Relaxed surfaces of IrPd2Te2Ge (Pnma)

Miller indices refer to the conventional cell with roughly a = 5.5 Å, b = 3.9 Å, c = 22.3 Å. A slab's termination, or an adsorbate's site, needn't be the most stable one. Unless it was free, the lattice is the bulk crystal's, which may come from another functional.

A (001) slab (4 Ge, 4 Ir, 8 Pd and 8 Te atoms), relaxed in RPBE with the first 12 atoms held:
24
Lattice="3.9737 0 0 0 5.5687 0 0 0 35.0994" pbc="T T F"
Te 0.993 1.578 5.874
Ir 2.98 0.094 7.043
Pd 2.98 2.892 7.369
Ge 0.993 4.522 7.968
Ge 2.98 1.001 9.309
Pd 0.993 2.72 9.773
Ir 0.993 5.521 10.467
Te 2.98 3.869 11.375
Te 0.993 0.988 12.977
Pd 2.98 2.668 13.862
Pd 2.98 5.452 14.614
Te 0.993 3.772 15.499
Te 2.98 1.084 17.106
Ir 0.993 2.735 18.011
Pd 0.993 5.506 18.705
Ge 2.98 3.751 19.199
Ge 0.993 1.827 20.462
Pd 2.98 0.065 20.956
Ir 2.98 2.836 21.664
Te 0.993 4.498 22.543
Te 2.98 1.787 24.183
Pd 0.993 0.158 25.046
Pd 0.993 2.97 25.612
Te 2.98 4.566 26.631

A (001) slab with H added as an adsorbate (8 Ge, 1 H, 8 Ir, 16 Pd and 16 Te atoms), relaxed in RPBE with the first 24 atoms held:
49
Lattice="3.9737 5.5687 0 -3.9737 5.5687 0 0 0 35.0994" pbc="T T F"
Te -0.993 4.559 5.958
Te 2.98 4.559 5.958
Pd 0.993 2.968 6.988
Pd 0.993 8.537 6.988
Pd -2.98 5.726 7.539
Pd 0.993 5.726 7.539
Te -0.993 1.779 8.415
Te -0.993 7.348 8.415
Te -2.98 4.484 10.034
Te 0.993 4.484 10.034
Ir -0.993 2.832 10.941
Ir -0.993 8.401 10.941
Pd -0.993 5.633 11.635
Pd 2.98 5.633 11.635
Ge 0.993 1.819 12.137
Ge 0.993 7.387 12.137
Ge -0.993 3.75 13.395
Ge -0.993 9.319 13.395
Pd -2.98 5.505 13.897
Pd 0.993 5.505 13.897
Ir 0.993 2.736 14.591
Ir 0.993 8.305 14.591
Te -0.993 6.654 15.499
Te 2.98 6.654 15.499
Te 0.994 3.761 17.108
Te 0.993 9.33 17.108
Pd -0.993 5.446 17.978
Pd 2.98 5.444 17.98
Pd -0.993 8.225 18.749
Pd -0.993 2.662 18.75
Te -2.984 6.54 19.624
Te 0.997 6.54 19.624
Te -0.993 3.859 21.239
Te -0.993 9.419 21.239
Ir -2.979 5.494 22.136
Ir 0.992 5.494 22.136
Pd 0.976 2.686 22.857
Pd 1.011 8.255 22.857
Ge -0.993 6.526 23.304
Ge 2.98 6.529 23.327
Ge -2.988 4.539 24.599
Ge 1.001 4.539 24.599
Pd -0.993 2.831 25.218
Pd -0.993 8.357 25.185
Ir 2.98 5.596 25.603
Ir -0.993 5.585 25.7
H -0.993 4.207 26.623
Te 1.01 1.531 26.775
Te 0.977 7.1 26.775

A (001) slab with H added as an adsorbate (8 Ge, 1 H, 8 Ir, 16 Pd and 16 Te atoms), relaxed in RPBE with the first 24 atoms held:
49
Lattice="3.9737 5.5687 0 -3.9737 5.5687 0 0 0 35.0994" pbc="T T F"
Te 0.993 1.578 5.874
Te 0.993 7.147 5.874
Ir -0.993 5.663 7.043
Ir 2.98 5.663 7.043
Pd -0.993 2.892 7.369
Pd -0.993 8.46 7.369
Ge -2.98 4.522 7.968
Ge 0.993 4.522 7.968
Ge -0.993 6.569 9.309
Ge 2.98 6.569 9.309
Pd 0.993 2.72 9.773
Pd 0.993 8.289 9.773
Ir -2.98 5.521 10.467
Ir 0.993 5.521 10.467
Te -0.993 3.869 11.375
Te -0.993 9.438 11.375
Te -2.98 6.557 12.977
Te 0.993 6.557 12.977
Pd -0.993 2.668 13.862
Pd -0.993 8.236 13.862
Pd -0.993 5.452 14.614
Pd 2.98 5.452 14.614
Te 0.993 3.772 15.499
Te 0.993 9.341 15.499
Te -0.995 6.668 17.106
Te 2.982 6.668 17.106
Ir 0.993 2.754 18.024
Ir 0.993 8.321 18.014
Pd -2.98 5.528 18.715
Pd 0.993 5.521 18.709
Ge -0.997 3.782 19.197
Ge -0.99 9.351 19.197
Ge 0.993 7.41 20.441
Ge 0.993 1.858 20.471
Pd -0.995 5.655 20.982
Pd 2.981 5.655 20.982
Ir -1.018 2.858 21.673
Ir -0.969 8.427 21.673
Te -2.98 4.53 22.58
Te 0.993 4.477 22.569
Te -1.048 1.761 24.141
Te -0.939 7.33 24.141
Pd 0.993 5.678 25.092
Pd -2.98 5.751 25.168
Pd 0.993 2.936 25.637
Pd 0.993 8.554 25.595
H 0.993 1.393 26.412
Te -0.97 4.491 26.696
Te 2.956 4.491 26.696

A (001) slab with S added as an adsorbate (8 Ge, 8 Ir, 16 Pd, 1 S and 16 Te atoms), relaxed in RPBE with the first 24 atoms held:
49
Lattice="3.9737 5.5687 0 -3.9737 5.5687 0 0 0 35.0994" pbc="T T F"
Te -0.993 4.559 5.958
Te 2.98 4.559 5.958
Pd 0.993 2.968 6.988
Pd 0.993 8.537 6.988
Pd -2.98 5.726 7.539
Pd 0.993 5.726 7.539
Te -0.993 1.779 8.415
Te -0.993 7.348 8.415
Te -2.98 4.484 10.034
Te 0.993 4.484 10.034
Ir -0.993 2.832 10.941
Ir -0.993 8.401 10.941
Pd -0.993 5.633 11.635
Pd 2.98 5.633 11.635
Ge 0.993 1.819 12.137
Ge 0.993 7.387 12.137
Ge -0.993 3.75 13.395
Ge -0.993 9.319 13.395
Pd -2.98 5.505 13.897
Pd 0.993 5.505 13.897
Ir 0.993 2.736 14.591
Ir 0.993 8.305 14.591
Te -0.993 6.654 15.499
Te 2.98 6.654 15.499
Te 0.985 3.771 17.102
Te 0.98 9.339 17.102
Pd -1.006 5.456 17.981
Pd 2.967 5.456 17.979
Pd -1.008 2.675 18.743
Pd -1.01 8.244 18.752
Te -2.998 6.555 19.623
Te 0.979 6.556 19.624
Te -1.016 3.893 21.208
Te -1.017 9.453 21.247
Ir -2.984 5.529 22.147
Ir 0.951 5.531 22.148
Pd 0.964 2.724 22.852
Pd 0.972 8.291 22.856
Ge 2.958 6.574 23.303
Ge -1.018 6.543 23.389
Ge -3.048 4.601 24.558
Ge 1.005 4.601 24.562
Pd -1.01 2.883 25.129
Pd -1.026 8.367 25.236
Ir 2.953 5.674 25.625
Ir -1.029 5.554 25.9
Te 0.988 1.583 26.798
Te 0.94 7.148 26.789
S -1.036 3.893 27.387

A (001) slab with S added as an adsorbate (8 Ge, 8 Ir, 16 Pd, 1 S and 16 Te atoms), relaxed in RPBE with the first 24 atoms held:
49
Lattice="3.9737 5.5687 0 -3.9737 5.5687 0 0 0 35.0994" pbc="T T F"
Te -0.993 4.559 5.958
Te 2.98 4.559 5.958
Pd 0.993 2.968 6.988
Pd 0.993 8.537 6.988
Pd -2.98 5.726 7.539
Pd 0.993 5.726 7.539
Te -0.993 1.779 8.415
Te -0.993 7.348 8.415
Te -2.98 4.484 10.034
Te 0.993 4.484 10.034
Ir -0.993 2.832 10.941
Ir -0.993 8.401 10.941
Pd -0.993 5.633 11.635
Pd 2.98 5.633 11.635
Ge 0.993 1.819 12.137
Ge 0.993 7.387 12.137
Ge -0.993 3.75 13.395
Ge -0.993 9.319 13.395
Pd -2.98 5.505 13.897
Pd 0.993 5.505 13.897
Ir 0.993 2.736 14.591
Ir 0.993 8.305 14.591
Te -0.993 6.654 15.499
Te 2.98 6.654 15.499
Te 1.015 3.788 17.098
Te 1.01 9.314 17.116
Pd 3.007 5.448 17.973
Pd -0.985 5.451 17.983
Pd -0.937 2.67 18.744
Pd -0.993 8.234 18.755
Te -2.967 6.532 19.624
Te 1.023 6.57 19.625
Te -0.931 3.871 21.225
Te -0.996 9.389 21.261
Ir -2.985 5.494 22.126
Ir 1.02 5.506 22.086
Pd 1.067 8.245 22.763
Pd 1.032 2.666 22.94
Ge -0.959 6.485 23.349
Ge 2.985 6.524 23.392
Ge -2.975 4.562 24.513
Ge 1.059 4.471 24.655
Pd -1.096 2.797 25.221
Pd -0.821 8.319 25.158
Ir -0.922 5.534 25.708
Ir 3.009 5.536 25.69
Te 0.99 7.074 26.774
S -1.36 4.119 27.519
Te -3.066 6.005 27.494

A (001) slab with S added as an adsorbate (8 Ge, 8 Ir, 16 Pd, 1 S and 16 Te atoms), relaxed in RPBE with the first 24 atoms held:
49
Lattice="3.9737 5.5687 0 -3.9737 5.5687 0 0 0 35.0994" pbc="T T F"
Te -0.993 4.559 5.958
Te 2.98 4.559 5.958
Pd 0.993 2.968 6.988
Pd 0.993 8.537 6.988
Pd -2.98 5.726 7.539
Pd 0.993 5.726 7.539
Te -0.993 1.779 8.415
Te -0.993 7.348 8.415
Te -2.98 4.484 10.034
Te 0.993 4.484 10.034
Ir -0.993 2.832 10.941
Ir -0.993 8.401 10.941
Pd -0.993 5.633 11.635
Pd 2.98 5.633 11.635
Ge 0.993 1.819 12.137
Ge 0.993 7.387 12.137
Ge -0.993 3.75 13.395
Ge -0.993 9.319 13.395
Pd -2.98 5.505 13.897
Pd 0.993 5.505 13.897
Ir 0.993 2.736 14.591
Ir 0.993 8.305 14.591
Te -0.993 6.654 15.499
Te 2.98 6.654 15.499
Te 0.995 3.759 17.114
Te 0.992 9.328 17.114
Pd -0.993 5.441 17.977
Pd 2.98 5.447 17.977
Pd -0.993 2.669 18.768
Pd -0.993 8.224 18.752
Te -2.983 6.536 19.623
Te 0.996 6.536 19.623
Te -0.993 9.397 21.248
Te -0.993 3.838 21.275
Ir -2.985 5.495 22.105
Ir 0.998 5.495 22.105
Pd 1.032 2.676 22.876
Pd 0.955 8.245 22.876
Ge -0.993 6.489 23.348
Ge 2.98 6.528 23.307
Ge -2.998 4.527 24.619
Ge 1.011 4.527 24.619
Pd -0.993 2.821 25.165
Pd -0.993 8.378 25.267
Ir 2.98 5.641 25.606
Ir -0.993 5.527 25.694
Te 0.98 1.59 26.824
Te 1.006 7.159 26.824
S -0.993 5.596 28.026

A (001) slab (8 Ge, 8 Ir, 16 Pd and 16 Te atoms), relaxed in RPBE with the first 24 atoms held:
48
Lattice="3.9737 5.5687 0 -3.9737 5.5687 0 0 0 35.0994" pbc="T T F"
Te -0.993 4.559 5.958
Te 2.98 4.559 5.958
Pd 0.993 2.968 6.988
Pd 0.993 8.537 6.988
Pd -2.98 5.726 7.539
Pd 0.993 5.726 7.539
Te -0.993 1.779 8.415
Te -0.993 7.348 8.415
Te -2.98 4.484 10.034
Te 0.993 4.484 10.034
Ir -0.993 2.832 10.941
Ir -0.993 8.401 10.941
Pd -0.993 5.633 11.635
Pd 2.98 5.633 11.635
Ge 0.993 1.819 12.137
Ge 0.993 7.387 12.137
Ge -0.993 3.75 13.395
Ge -0.993 9.319 13.395
Pd -2.98 5.505 13.897
Pd 0.993 5.505 13.897
Ir 0.993 2.736 14.591
Ir 0.993 8.305 14.591
Te -0.993 6.654 15.499
Te 2.98 6.654 15.499
Te 0.988 3.767 17.108
Te 0.989 9.336 17.108
Pd -0.997 5.453 17.979
Pd 2.977 5.453 17.978
Pd -0.998 2.668 18.74
Pd -0.998 8.236 18.741
Te -2.984 6.553 19.623
Te 0.99 6.553 19.623
Te -1 3.871 21.233
Te -1 9.443 21.232
Ir -2.986 5.502 22.125
Ir 0.985 5.502 22.126
Pd 0.987 2.691 22.824
Pd 0.987 8.259 22.823
Ge -1.001 6.554 23.293
Ge 2.974 6.554 23.292
Ge -2.986 4.498 24.628
Ge 0.988 4.502 24.629
Pd -0.998 2.876 25.238
Pd -0.999 8.445 25.238
Ir -1.001 5.643 25.555
Ir 2.976 5.644 25.554
Te 0.988 1.561 26.726
Te 0.988 7.127 26.724
